Relaxed surfaces of Sc31S30As10 (P-1)

Miller indices refer to the conventional cell with roughly a = 9.9 Å, b = 13.0 Å, c = 12.2 Å, alpha = 100.2°, beta = 86.7°, gamma = 109.1°. A slab's termination, or an adsorbate's site, needn't be the most stable one. Unless it was free, the lattice is the bulk crystal's, which may come from another functional.

A (1-11) slab (20 As, 60 S and 62 Sc atoms), relaxed in r2SCAN+rVV10:
142
Lattice="13.5527 0 0 5.7549 14.2422 0 0 0 31.1652" pbc="T T F"
S 11.766 8.969 7.293
Sc 9.616 8.179 7.895
S 7.649 6.469 8.117
S 8.179 10.08 8.21
As 3.395 3.421 8.279
Sc 5.687 4.705 8.681
As 4.153 6.954 8.723
Sc 6.215 8.607 8.713
S 4.666 10.521 8.99
Sc 1.459 1.998 9.116
S 13.224 0.339 9.168
Sc 15.628 5.444 9.254
Sc 16.192 9.124 9.365
S 6.007 2.232 9.486
S 13.493 3.92 9.488
Sc 12.433 9.621 9.542
S 9.6 0.668 9.614
S 14.04 7.446 9.646
S 14.563 10.962 9.623
Sc 11.498 2.062 9.813
As 9.944 4.25 10.098
Sc 12.013 5.864 10.113
As 10.399 7.96 10.377
S 10.98 11.534 10.378
Sc 8.187 2.266 10.613
Sc 8.354 6.275 10.659
Sc 8.897 10.257 10.655
S 6.226 4.93 11.144
Sc 4.241 3.037 11.159
S 6.772 8.477 11.173
S 7.238 12.131 11.253
Sc 5.182 10.635 11.437
S 2.082 1.602 11.455
Sc 4.663 6.886 11.471
Sc 5.781 14.205 11.659
As 2.628 5.201 11.781
As 16.651 8.992 11.912
S 17.298 12.628 11.993
Sc 15.066 11.241 12.085
S 12.092 2.016 12.247
Sc 14.115 3.545 12.208
Sc 14.584 7.343 12.228
S 12.523 5.683 12.566
S 13.018 9.413 12.614
S 13.53 13.066 12.709
Sc 11.475 11.672 12.821
Sc 10.408 3.909 12.922
Sc 10.958 7.807 13.004
S 8.377 2.506 13.069
As 8.866 6.145 13.285
As 9.399 9.909 13.327
S 9.93 13.523 13.451
S 4.697 3.017 13.636
Sc 6.814 4.323 13.69
Sc 7.901 12.106 13.738
Sc 7.315 8.26 13.751
S 5.21 6.673 14.053
S 5.738 10.373 14.106
S 6.25 13.994 14.208
Sc 3.149 4.826 14.429
Sc 3.657 8.779 14.501
Sc 17.689 12.61 14.521
S 14.599 3.502 14.611
As 15.124 7.109 14.796
As 15.624 10.904 14.807
S 10.467 0.268 15.039
Sc 13.559 9.259 15.21
Sc 14.102 13.192 15.17
S 10.982 4.012 15.339
Sc 13.057 5.349 15.291
S 11.494 7.636 15.571
S 11.991 11.366 15.594
S 6.748 0.747 15.827
Sc 10.427 13.653 15.874
Sc 9.383 5.81 15.995
Sc 9.925 9.743 15.955
S 7.263 4.492 16.126
As 7.861 8.098 16.358
As 8.361 11.893 16.369
S 3.13 1.257 16.554
Sc 5.795 6.392 16.644
Sc 6.274 10.223 16.664
Sc 6.782 14.176 16.736
S 3.682 5.007 16.957
S 4.194 8.628 17.059
S 18.275 12.329 17.112
Sc 15.584 6.896 17.427
Sc 16.169 10.742 17.414
Sc 10.915 0.437 17.476
S 13.033 1.743 17.529
S 13.555 5.478 17.714
As 14.085 9.093 17.838
As 14.618 12.856 17.88
S 9.353 2.253 18.096
Sc 7.321 0.851 18.243
Sc 12.527 11.195 18.161
Sc 12.009 7.329 18.344
S 9.955 5.936 18.457
S 10.467 9.589 18.551
S 10.962 13.318 18.6
S 5.638 2.743 18.918
Sc 8.901 11.658 18.938
Sc 3.614 1.214 18.957
Sc 8.418 7.76 19.08
S 6.187 6.374 19.172
As 6.833 10.009 19.254
As 7.304 13.801 19.384
Sc 4.151 4.797 19.506
S 2.095 3.158 19.71
Sc 4.75 8.366 19.729
Sc 5.269 12.116 19.694
S 16.247 6.87 19.912
Sc 13.489 1.723 20.006
S 16.713 10.525 19.992
S 17.259 14.072 20.021
Sc 14.588 8.744 20.51
Sc 15.131 12.727 20.506
Sc 9.543 2.494 20.553
S 12.505 7.468 20.788
As 13.086 11.042 20.788
As 7.786 0.51 21.067
Sc 11.472 13.138 21.052
Sc 6.231 2.698 21.352
S 8.921 8.04 21.542
S 9.444 11.555 21.519
S 8.13 4.091 21.551
Sc 11.051 9.381 21.623
S 4.237 0.84 21.677
S 11.723 2.527 21.679
Sc 7.293 9.878 21.8
Sc 7.857 13.558 21.912
Sc 2.718 2.761 22.049
S 4.506 4.42 21.998
S 5.266 8.481 22.175
As 5.779 12.048 22.442
Sc 12.043 0.055 22.484
Sc 17.269 10.395 22.452
As 0.782 1.338 22.886
S 15.305 8.922 22.955
S 15.836 12.532 23.048
Sc 13.869 10.823 23.271
S 11.718 10.033 23.872

A (2-11) slab (30 As, 90 S and 93 Sc atoms), relaxed in r2SCAN+rVV10 with the first 101 atoms held:
213
Lattice="16.2372 0 0 -1.0512 19.4011 0 0 0 30.1942" pbc="T T F"
As 3.168 15.379 11.737
As 12.04 11.339 11.817
S 4.787 7.224 11.961
Sc 0.554 14.868 12.003
Sc 8.087 18.805 11.995
S 13.628 3.147 12.142
Sc 9.394 10.915 12.117
S 5.324 18.421 12.205
S 6.949 10.219 12.348
S 14.202 14.346 12.285
Sc 11.184 2.451 12.372
S 15.79 6.142 12.529
Sc 11.439 13.962 12.495
Sc 2.735 17.899 12.487
As 8.537 2.027 12.673
As 0.12 17.388 12.753
Sc 13.423 5.574 12.863
S 9.1 13.253 12.894
Sc 5.943 1.531 12.952
S 1.745 9.231 12.994
Sc 13.627 16.978 12.972
S 10.694 5.098 13.133
S 3.354 1.01 13.24
Sc 0.714 0.548 13.429
Sc 8.102 4.566 13.41
Sc 15.637 8.484 13.382
S 3.918 12.226 13.439
S 11.286 16.275 13.359
As 12.895 8.104 13.622
As 5.508 4.067 13.703
S 14.509 0.003 13.883
Sc 2.804 3.687 13.921
Sc 10.294 7.596 13.891
Sc 1.574 11.535 13.874
S 6.074 15.279 13.94
S 15.05 11.158 14.076
S 7.694 7.082 14.163
S 0.36 2.9 14.325
Sc 3.73 14.551 14.288
Sc 4.918 6.689 14.374
Sc 12.46 10.63 14.359
S 8.272 18.288 14.408
As 0.997 14.162 14.524
Sc 14.068 2.444 14.591
As 9.851 10.126 14.659
S 2.577 6.001 14.774
Sc 14.626 13.658 14.823
Sc 5.931 17.599 14.808
S 11.54 1.987 14.857
Sc 7.118 9.737 14.894
S 3.154 17.206 15.019
S 12.036 13.13 15.106
S 4.774 9.009 15.242
Sc 9.096 1.2 15.262
S 13.628 4.884 15.3
Sc 9.275 12.753 15.308
Sc 0.554 16.692 15.291
As 6.392 0.82 15.48
As 14.191 16.184 15.56
S 6.93 12.062 15.743
Sc 3.798 0.321 15.772
Sc 11.185 4.339 15.753
S 15.799 8.014 15.823
Sc 11.449 15.804 15.8
S 8.546 3.877 15.942
S 0.155 19.19 16.049
Sc 5.957 3.356 16.231
Sc 13.459 7.31 16.21
S 9.103 15.057 16.189
S 1.749 11.035 16.289
Sc 13.663 18.715 16.319
As 10.728 6.9 16.429
As 3.363 2.86 16.51
Sc 8.114 6.389 16.695
Sc 15.646 10.326 16.687
S 11.295 18.147 16.653
Sc 0.716 2.436 16.81
S 3.899 14.069 16.835
S 12.884 9.943 16.898
S 14.509 1.74 17.04
S 5.525 5.867 16.977
Sc 1.455 13.373 17.065
Sc 2.762 5.483 17.188
Sc 10.295 9.42 17.179
S 6.062 17.064 17.221
As 7.68 8.909 17.445
As 15.045 12.95 17.365
S 0.423 4.774 17.586
Sc 12.451 12.453 17.644
Sc 3.694 16.496 17.555
S 9.305 0.753 17.686
Sc 4.949 8.499 17.665
S 0.965 16.02 17.825
S 9.862 11.933 17.932
Sc 6.959 0.005 18.075
S 11.478 3.747 18.132
S 2.609 7.796 18.052
Sc 7.223 11.47 18.122
Sc 14.611 15.488 18.103
As 3.166 19.026 18.314
As 12.016 14.99 18.395
S 5.825 11.656 7.442
S 8.043 14.774 7.6
As 0.92 10.645 7.789
S 10.028 18.006 7.842
Sc 3.447 11.298 7.927
Sc 5.899 14.095 8.212
Sc 14.623 10.221 8.357
S 11.997 9.623 8.504
S 3.041 13.671 8.481
S 13.538 1.388 8.632
S 15.385 4.657 8.692
Sc 8.058 16.968 8.682
As 5.258 16.661 8.788
As 14.17 12.679 8.862
Sc 0.551 13.036 8.899
S 7.175 8.603 9.089
Sc 9.526 9.247 9.072
Sc 11.348 0.58 9.169
Sc 2.753 16.122 9.307
Sc 11.601 12.128 9.411
S 0.132 15.574 9.441
S 8.432 0.245 9.462
Sc 13.465 3.542 9.601
S 1.69 7.336 9.58
S 9.067 11.541 9.599
As 10.675 3.273 9.692
Sc 6.479 10.941 9.819
As 2.292 18.676 9.794
Sc 4.95 19.049 9.798
Sc 13.738 15.111 9.92
S 11.34 14.501 10.038
Sc 15.717 6.539 10.097
Sc 8.158 2.664 10.206
S 3.945 10.474 10.168
Sc -0.328 18.15 10.327
S 5.527 2.215 10.405
S 12.786 6.269 10.398
Sc 1.524 9.509 10.455
S 13.51 17.486 10.485
S 6.067 13.375 10.623
As 7.685 5.262 10.748
Sc 10.344 5.603 10.712
As 15.059 9.276 10.714
Sc 2.912 1.707 10.845
S 0.508 1.132 11.009
Sc 12.492 8.732 11.006
Sc 3.62 12.843 11.093
S 8.24 16.484 11.129
Sc 5.043 4.816 11.264
S 9.894 8.258 11.337
S 0.965 12.37 11.289
S 2.666 4.102 11.418
Sc 7.158 7.79 11.514
Sc 5.915 15.8 11.489
S 11.464 0.118 11.633
Sc 14.634 11.828 11.559
S 4.777 10.915 18.53
Sc 0.561 18.527 18.563
S 13.578 6.851 18.701
Sc 9.313 14.623 18.652
S 6.359 2.667 18.797
Sc 9.149 3.026 18.806
S 14.233 17.99 18.825
Sc 11.195 6.122 18.855
S 6.884 13.84 18.997
Sc 3.755 2.231 19.134
Sc 11.421 17.611 19.083
S -0.485 9.823 19.154
As 8.556 5.689 19.303
Sc 13.34 9.237 19.285
Sc 4.352 13.332 19.345
As 1.173 1.667 19.417
Sc 5.915 5.318 19.4
S 9.102 16.91 19.534
S 1.771 12.883 19.613
S 3.466 4.679 19.715
S 10.721 8.744 19.738
Sc 14.68 1.41 19.768
Sc 15.504 12.193 19.784
Sc 8.104 8.243 19.899
Sc 0.528 4.407 20.023
S 3.846 15.784 20.029
S 12.346 0.491 20.064
Sc 1.36 15.297 20.176
Sc 10.264 11.3 20.338
As 12.914 11.68 20.329
As 5.597 7.655 20.392
Sc 2.813 7.344 20.502
S 6.04 18.78 20.55
S 14.558 3.61 20.564
S 7.792 10.693 20.732
S 15.077 14.753 20.66
Sc 3.608 18.257 20.716
Sc 12.442 14.253 20.818
Sc 4.964 10.233 20.956
Sc 6.759 1.666 21.125
S 8.885 2.649 21.202
Sc 14.627 17.331 21.221
As 9.944 13.688 21.337
As 1.037 17.663 21.26
S 0.858 6.295 21.417
Sc 7.243 13.382 21.445
S 4.214 1.325 21.617
S 2.822 9.514 21.578
S 12.186 16.674 21.565
S 4.873 12.626 21.678
Sc 1.62 0.721 21.779
Sc 9.287 16.336 21.968
Sc 11.696 19.031 22.303
As 15.368 0.272 22.371
S 7.132 15.469 22.56
S 9.707 18.306 23.339

A (22-3) slab (40 As, 120 S and 124 Sc atoms), relaxed in r2SCAN+rVV10 with the first 142 atoms held:
284
Lattice="18.7676 0 0 7.507 29.7603 0 0 0 23.1964" pbc="T T F"
Sc 5.637 1.577 10.121
Sc 9.382 1.586 10.123
Sc 13.131 1.589 10.125
Sc 5.607 16.51 10.097
Sc 13.16 16.511 10.097
Sc 16.889 16.486 10.139
Sc 20.646 16.485 10.102
Sc 9.383 16.621 10.131
S 18.766 0.025 10.207
Sc 1.93 1.676 10.211
Sc 16.84 1.685 10.217
S 3.759 11.094 10.244
S 7.576 11.137 10.223
S 11.192 11.14 10.22
S 15.002 11.096 10.232
S 18.777 11.094 10.236
As 7.492 18.541 10.246
As 11.278 18.541 10.24
As 22.527 18.526 10.239
S 7.508 25.986 10.25
S 3.731 0.005 10.269
S 15.034 0.001 10.275
S 3.748 3.655 10.261
S 7.503 3.654 10.269
S 11.263 3.661 10.275
S 15.024 3.663 10.263
S 18.765 3.677 10.281
Sc 5.628 5.535 10.276
Sc 9.384 5.541 10.277
Sc 13.144 5.54 10.273
Sc 1.876 5.551 10.274
Sc 16.888 5.563 10.278
As 3.753 7.446 10.292
As 7.489 7.428 10.309
As 11.276 7.428 10.304
As 15.009 7.442 10.311
As 18.776 7.449 10.293
Sc 9.384 12.984 10.275
S 7.576 14.828 10.33
S 11.192 14.832 10.327
S 3.766 14.872 10.318
S 15.009 14.874 10.306
S 18.758 14.874 10.314
As 15.015 18.522 10.257
As 18.759 18.519 10.257
Sc 5.624 20.428 10.277
Sc 9.384 20.427 10.273
Sc 13.14 20.433 10.274
Sc 16.891 20.417 10.276
Sc 20.648 20.406 10.272
S 7.505 22.308 10.275
S 11.264 22.314 10.281
S 15.019 22.313 10.289
S 18.771 22.291 10.268
S 22.512 22.305 10.287
Sc 16.838 24.293 10.339
Sc 20.696 24.284 10.333
S 18.769 25.944 10.343
S 11.256 25.997 10.271
S 15.037 25.963 10.281
S 22.501 25.967 10.275
S 15.018 29.732 10.279
S 18.767 29.743 10.3
Sc 9.385 9.348 10.419
Sc 16.89 9.483 10.448
Sc 20.646 9.482 10.411
Sc 9.386 24.382 10.427
Sc 13.131 24.391 10.429
Sc 24.405 24.38 10.425
Sc 5.608 9.457 10.453
Sc 13.161 9.459 10.453
Sc 11.262 29.469 12.749
Sc 14.991 29.494 12.743
Sc 22.544 29.496 12.743
Sc 3.747 14.573 12.772
Sc 15.021 14.561 12.768
Sc 18.766 14.57 12.769
Sc 7.506 29.47 12.785
Sc 18.767 29.605 12.777
As 1.869 1.743 12.903
As 5.636 1.75 12.885
As 16.892 1.746 12.904
As 9.369 1.765 12.892
As 13.155 1.764 12.887
Sc 3.757 3.63 12.919
Sc 18.768 3.641 12.922
Sc 7.501 3.652 12.924
Sc 11.261 3.651 12.919
Sc 15.017 3.657 12.921
S 1.88 5.515 12.915
S 5.621 5.529 12.934
S 9.382 5.532 12.921
S 13.141 5.538 12.928
S 16.896 5.537 12.935
S 5.611 9.191 12.921
S 9.385 9.21 12.896
S 13.133 9.22 12.918
S 16.914 9.187 12.928
S 5.65 12.986 12.922
S 9.382 13.009 12.854
S 13.115 12.989 12.915
S 16.895 12.956 12.925
S 20.644 12.967 12.947
Sc 7.456 14.669 12.863
Sc 11.314 14.66 12.857
S 5.64 16.648 12.909
S 13.132 16.639 12.907
S 16.887 16.638 12.915
S 20.647 16.645 12.922
S 9.381 16.661 12.928
Sc 7.504 18.547 12.924
Sc 11.26 18.535 12.921
Sc 15.012 18.519 12.922
Sc 18.768 18.525 12.924
Sc 22.528 18.524 12.919
As 9.392 20.433 12.94
As 13.137 20.43 12.939
S 9.393 24.078 12.882
S 13.143 24.078 12.89
S 16.96 24.121 12.87
S 20.576 24.124 12.866
S 24.386 24.081 12.878
Sc 18.768 25.968 12.921
Sc 3.805 7.508 12.979
Sc 18.715 7.517 12.985
S 20.646 9.168 12.989
As 5.625 20.427 12.958
As 16.873 20.412 12.956
As 20.66 20.412 12.951
S 16.96 27.813 12.977
S 20.576 27.816 12.973
S 9.375 27.859 12.961
S 13.15 27.856 12.965
S 24.393 27.859 12.953
Sc 7.514 7.604 13.071
Sc 11.263 7.606 13.074
Sc 15.008 7.615 13.075
Sc 18.769 22.332 13.066
Sc 14.992 22.441 13.1
Sc 22.544 22.443 13.1
Sc 7.506 22.467 13.094
Sc 11.263 22.466 13.058
S 5.681 12.65 7.093
S 13.085 12.64 7.073
S 16.878 12.689 7.137
S 20.661 12.683 7.126
S 16.905 27.644 7.199
S 20.69 27.649 7.193
S 13.09 27.654 7.187
S 9.239 27.86 7.352
S 24.529 27.855 7.364
As 1.88 5.551 7.452
As 5.616 5.558 7.459
As 9.385 5.563 7.479
As 13.154 5.558 7.468
As 16.885 5.552 7.46
S 9.382 9.26 7.545
As 9.391 24.17 7.515
As 24.385 24.166 7.516
S 1.782 1.868 7.635
S 16.979 1.862 7.635
S 5.616 1.978 7.64
S 13.152 1.975 7.644
S 16.885 9.234 7.623
S 20.654 9.239 7.643
S 5.637 16.906 7.564
S 9.385 16.922 7.58
S 13.134 16.906 7.567
S 16.887 16.903 7.579
S 20.643 16.906 7.563
S 5.63 20.473 7.573
S 9.382 20.477 7.577
S 13.142 20.466 7.574
S 16.89 20.458 7.579
S 20.646 20.457 7.569
As 13.126 24.165 7.568
As 16.9 24.151 7.561
As 20.655 24.158 7.564
S 9.391 1.988 7.651
Sc 3.762 3.623 7.729
Sc 7.5 3.621 7.729
Sc 11.266 3.62 7.724
Sc 15.01 3.62 7.736
Sc 7.496 7.432 7.723
Sc 11.271 7.432 7.719
Sc 3.747 7.458 7.725
Sc 15.025 7.468 7.735
Sc 18.766 7.472 7.722
S 5.651 9.237 7.666
S 13.114 9.233 7.663
Sc 7.462 11.264 7.731
Sc 11.304 11.265 7.727
S 9.382 12.848 7.746
Sc 7.503 18.527 7.69
Sc 11.271 18.527 7.685
Sc 15.024 18.514 7.699
Sc 18.758 18.506 7.696
Sc 22.515 18.512 7.685
Sc 7.502 29.553 7.739
Sc 18.765 3.68 7.764
Sc 3.748 11.354 7.76
Sc 15.022 11.353 7.755
Sc 18.767 11.37 7.758
Sc 7.509 22.393 7.765
Sc 11.279 22.402 7.769
Sc 15.004 22.408 7.765
Sc 18.767 22.39 7.762
Sc 22.513 22.378 7.766
Sc 7.507 26.124 7.793
Sc 11.271 26.297 7.81
Sc 15.006 26.291 7.781
Sc 18.774 26.3 7.773
Sc 22.514 26.288 7.814
Sc 1.88 5.513 15.433
Sc 5.637 12.664 15.383
Sc 9.378 12.653 15.423
Sc 13.145 12.662 15.416
Sc 16.88 12.655 15.386
Sc 20.645 12.829 15.403
Sc 13.148 16.545 15.431
Sc 5.639 16.574 15.431
Sc 9.385 16.563 15.434
Sc 16.873 16.551 15.427
Sc 20.643 16.559 15.432
Sc 9.384 27.583 15.438
Sc 13.13 27.599 15.442
Sc 24.404 27.598 15.437
Sc 1.879 1.72 15.474
Sc 5.62 1.724 15.461
Sc 16.898 1.734 15.471
Sc 9.374 1.76 15.477
Sc 13.149 1.761 15.473
Sc 5.635 5.572 15.461
Sc 9.379 5.573 15.472
Sc 13.145 5.571 15.467
Sc 16.883 5.57 15.467
S 11.254 7.204 15.545
Sc 20.649 9.4 15.458
Sc 5.637 20.44 15.511
Sc 9.394 20.447 15.5
Sc 13.128 20.438 15.497
Sc 16.881 20.425 15.511
Sc 20.649 20.426 15.506
S 18.77 26.104 15.451
Sc 16.848 27.688 15.469
Sc 20.69 27.688 15.465
S 15.037 29.72 15.533
S 22.501 29.716 15.531
S 7.493 7.217 15.553
S 15.029 7.215 15.557
S 3.666 7.33 15.561
S 18.863 7.324 15.561
As 7.497 14.795 15.632
As 11.252 14.801 15.635
As 15.026 14.787 15.628
S 7.506 18.496 15.628
S 11.262 18.494 15.617
S 15.01 18.486 15.623
S 18.77 18.476 15.619
S 22.522 18.48 15.624
S 7.509 22.046 15.633
S 11.265 22.049 15.618
S 15.018 22.047 15.629
S 18.766 22.03 15.616
S 22.514 22.046 15.633
S 7.497 29.713 15.553
S 11.267 29.718 15.573
As 3.76 3.64 15.736
As 7.491 3.635 15.728
As 11.26 3.629 15.717
As 15.028 3.634 15.738
As 18.765 3.641 15.745
As 3.767 14.786 15.68
As 18.76 14.782 15.681
S 18.77 29.692 15.652
S 3.622 11.098 15.832
S 18.913 11.093 15.845
S 7.461 11.303 16.003
S 11.247 11.309 15.998
S 15.062 11.299 16.009
S 7.491 26.269 16.07
S 11.273 26.263 16.06
S 15.067 26.313 16.123
S 22.471 26.303 16.103

A (2-21) slab (30 As, 90 S and 93 Sc atoms), relaxed in r2SCAN+rVV10:
213
Lattice="13.5527 0 0 -6.2199 24.9303 0 0 0 28.4752" pbc="T T F"
S 8.604 2.504 7.044
S 5.439 14.768 7.503
As -4.249 17.894 7.741
Sc 10.464 3.712 7.812
S -1.013 5.453 7.842
S 4.808 2.765 7.853
Sc 7.251 16.326 7.999
As 3.087 8.59 8.09
S 1.773 14.884 8.065
Sc 0.943 7.04 8.264
Sc -2.233 19.426 8.388
S -0.177 21.022 8.392
Sc 6.975 3.563 8.513
S 3.969 23.643 8.463
As 8.901 5.587 8.66
Sc 5.02 10.266 8.737
S 7.031 11.66 8.67
Sc 3.666 16.167 8.653
Sc 1.807 22.724 8.74
S -1.954 15.389 8.855
S 5.715 18.055 8.897
S 1.23 2.613 8.952
Sc 11.02 7.028 9.16
S -0.53 8.779 9.203
Sc 7.824 19.566 9.21
As -3.745 21.316 9.151
Sc 3.313 3.676 9.448
Sc 1.593 10.411 9.519
Sc 0.256 16.04 9.498
As 2.114 18.157 9.57
S 5.333 5.684 9.709
S 3.632 12.009 9.661
Sc -1.612 22.857 9.673
S 0.353 24.382 9.688
Sc 5.779 13.572 9.753
As 9.432 8.976 9.899
S 11.05 2.774 9.958
Sc 7.398 7.196 9.966
Sc -0.302 3.97 10.147
S 7.796 15.202 10.096
Sc 4.185 19.696 10.115
Sc -3.505 16.552 10.242
S 6.221 21.356 10.196
As 1.661 5.866 10.411
Sc -2.028 10.615 10.418
S -0.014 12.053 10.411
Sc -5.213 23.125 10.48
Sc 3.726 7.493 10.57
S -1.586 18.433 10.603
S -3.164 24.531 10.604
Sc 0.541 19.921 10.704
Sc 4.604 23.479 10.796
S 7.383 2.927 10.903
S 5.762 9.147 10.87
S 4.278 15.372 10.946
Sc 7.926 10.931 10.965
As 2.569 21.627 10.993
Sc 9.46 4.257 11.194
S 9.969 12.332 11.238
S 6.712 24.749 11.323
S 11.536 6.14 11.441
Sc 6.3 16.846 11.392
As 8.366 18.545 11.516
Sc 0.063 7.738 11.63
Sc -3.142 20.228 11.731
As 2.148 9.391 11.81
S 3.756 3.139 11.901
S 0.574 15.563 11.9
S -1.061 21.848 11.918
Sc 5.875 4.533 11.984
Sc 1.078 23.711 12.046
Sc 4.152 11.171 12.073
S 6.28 12.556 12.1
Sc 2.586 16.959 12.148
S 9.379 0.064 12.221
As 7.906 6.292 12.323
S 4.703 18.758 12.391
Sc 9.948 7.996 12.457
S 0.063 3.42 12.605
S -3.103 15.878 12.648
Sc 6.768 20.426 12.607
S -1.515 9.617 12.682
Sc 0.583 11.495 12.845
As -4.721 22.094 12.812
Sc 2.072 4.812 12.887
Sc -2.643 23.799 12.941
Sc -1.004 17.123 12.997
S 4.228 6.589 13.082
S 2.675 12.81 13.122
S 5.627 0.33 13.237
As 1.034 18.979 13.177
Sc 6.289 8.214 13.295
Sc 3.117 20.658 13.43
As 8.372 9.895 13.471
S 9.992 3.601 13.552
Sc 10.427 11.728 13.628
S 5.19 22.266 13.634
S 6.792 16.016 13.652
Sc 7.218 24.179 13.718
Sc 12.081 4.896 13.877
Sc 8.886 17.349 13.909
As 0.581 6.745 14.025
S -1.033 12.987 13.991
S 2.117 0.582 14.069
S -2.61 19.209 14.082
Sc 4.177 2.177 14.238
Sc 2.67 8.433 14.196
Sc -0.536 20.851 14.279
S 6.237 3.771 14.406
S 4.744 10.075 14.393
S 3.167 16.297 14.484
As 1.553 22.539 14.45
Sc 6.8 11.935 14.566
Sc 3.605 24.388 14.598
Sc 8.469 5.105 14.757
S 10.497 7.018 14.841
S 8.895 13.268 14.823
Sc 5.26 17.556 14.847
S 11.915 0.753 14.923
Sc -0.983 8.626 15.045
As 7.314 19.389 15.004
S 2.727 4.024 15.238
Sc -4.155 21.07 15.18
As 1.101 10.305 15.298
S -0.541 16.474 15.353
S -2.094 22.695 15.393
Sc 4.777 5.485 15.534
Sc 3.138 12.161 15.478
Sc 1.551 17.789 15.63
Sc 0.062 24.472 15.588
As 6.855 7.19 15.663
S 5.237 13.406 15.827
S 3.649 19.667 15.794
S 8.291 0.934 15.871
Sc 8.919 8.858 15.868
Sc 5.738 21.288 16.018
S -2.569 10.526 16.084
As 7.781 22.992 16.152
S -1.025 4.29 16.254
Sc -0.452 12.325 16.327
Sc 1.056 5.573 16.429
S -4.146 16.728 16.375
Sc -2.018 18.113 16.402
Sc -3.741 24.751 16.491
S 4.598 1.215 16.574
S 3.195 7.436 16.557
S 1.56 13.721 16.575
Sc 5.276 9.056 16.744
As -0.014 19.893 16.665
Sc 2.071 21.546 16.845
As 7.321 10.739 16.959
S 4.151 23.144 17.034
Sc 9.386 12.438 17.083
S 8.975 4.536 17.152
S 5.718 16.952 17.238
Sc 12.447 0.097 17.281
As -0.435 7.657 17.482
S -2.144 13.912 17.529
Sc 7.761 18.353 17.51
S 0.971 1.427 17.573
S -3.628 20.138 17.606
Sc 11.083 5.805 17.679
Sc 1.593 9.363 17.771
S 5.298 4.753 17.871
S 3.72 10.851 17.873
Sc -1.592 21.791 17.906
Sc 7.347 6.159 17.995
S 2.148 17.231 18.064
Sc 4.162 18.669 18.058
As 0.473 23.418 18.064
Sc 5.639 12.732 18.234
Sc 8.656 0.384 18.329
S 9.465 7.928 18.279
Sc -2.051 9.588 18.36
S 7.891 14.083 18.379
S 10.857 1.58 18.517
Sc -5.264 22.088 18.509
As 6.254 20.308 18.576
Sc -3.645 15.712 18.722
S 1.781 4.903 18.787
Sc 3.746 6.427 18.802
S -1.498 17.275 18.814
S -3.199 23.6 18.766
As 0.02 11.127 18.905
Sc 5.041 0.678 19.027
Sc 1.878 13.244 18.977
Sc 0.541 18.873 18.956
As 5.879 7.968 19.324
Sc 7.863 9.718 19.265
S 2.664 20.506 19.272
Sc 4.666 22.256 19.315
S 7.124 1.741 19.523
S 9.972 11.229 19.578
S 4.088 13.895 19.62
Sc 0.327 6.56 19.735
Sc -2.885 19.018 19.739
Sc -1.532 13.117 19.822
S 8.656 17.624 19.806
As 6.785 23.697 19.815
Sc 1.379 0.791 19.963
S 11.717 5.641 20.012
S 2.311 8.262 20.083
Sc 4.367 9.859 20.087
Sc 1.191 22.244 20.211
S 0.361 14.4 20.41
As -0.953 20.694 20.386
Sc 8.436 12.958 20.476
S 3.546 1.589 20.622
S 3.147 23.831 20.633
Sc 11.443 0.641 20.663
As 6.383 11.39 20.735
S -3.305 14.516 20.972
S -0.251 1.85 21.431

A (010) slab (10 As, 30 S and 31 Sc atoms), relaxed in r2SCAN+rVV10:
71
Lattice="9.9371 0 0 0.6967 12.2708 0 0 0 26.7188" pbc="T T F"
S 10.2 11.449 7.02
S 6.547 8.315 7.639
Sc 8.372 10.122 7.767
As 2.266 5.545 7.931
S 3.904 9.991 7.916
S 7.947 2.995 8.062
Sc 4.189 7.37 8.164
Sc 0.24 3.796 8.367
Sc 1.636 10.492 8.695
As 9.927 8.411 8.937
Sc 7.724 6.874 9.245
S 5.586 5.402 9.317
S 1.587 2.21 9.61
Sc 3.554 3.785 9.554
S 7.589 11.235 9.777
Sc 5.525 9.85 9.949
Sc 7.15 3.321 10.337
Sc 1.411 6.653 10.278
S 3.502 8.106 10.446
As 9.265 5.05 10.497
S 4.991 2.077 10.649
Sc 9.086 9.747 11.204
S 1.33 11.107 11.152
As 7.026 8.07 11.458
Sc 4.96 6.413 11.641
Sc 0.764 3.153 11.809
S 2.838 4.833 11.756
S 8.603 1.754 12.006
S 4.881 10.878 12.156
Sc 2.831 9.513 12.512
S 0.681 7.821 12.617
As 6.432 4.572 12.82
Sc 8.528 6.227 12.757
Sc 4.39 2.782 13.001
S 2.092 1.529 13.227
Sc 0 0 13.359
S 8.542 10.742 13.492
Sc 6.244 9.489 13.717
As 4.202 7.699 13.899
Sc 2.106 6.044 13.962
S 9.953 4.45 14.102
Sc 7.803 2.758 14.207
S 5.753 1.393 14.563
S 2.031 10.517 14.713
Sc 9.87 9.118 14.91
S 7.796 7.438 14.963
Sc 5.673 5.857 15.078
As 3.607 4.201 15.261
Sc 1.548 2.524 15.515
S 9.304 1.163 15.567
S 5.642 10.194 16.07
As 1.369 7.221 16.221
S 7.132 4.165 16.273
Sc 9.222 5.618 16.441
Sc 3.484 8.95 16.381
Sc 5.109 2.42 16.769
S 3.045 1.036 16.942
S 9.047 10.061 17.109
Sc 7.08 8.486 17.165
S 5.048 6.869 17.402
Sc 2.91 5.397 17.474
As 0.707 3.859 17.782
Sc 8.998 1.778 18.024
Sc 10.393 8.475 18.352
Sc 6.445 4.901 18.555
S 2.687 9.276 18.657
S 6.729 2.28 18.803
As 8.368 6.726 18.787
Sc 2.262 2.149 18.952
S 4.086 3.956 19.08
S 0.433 0.822 19.699
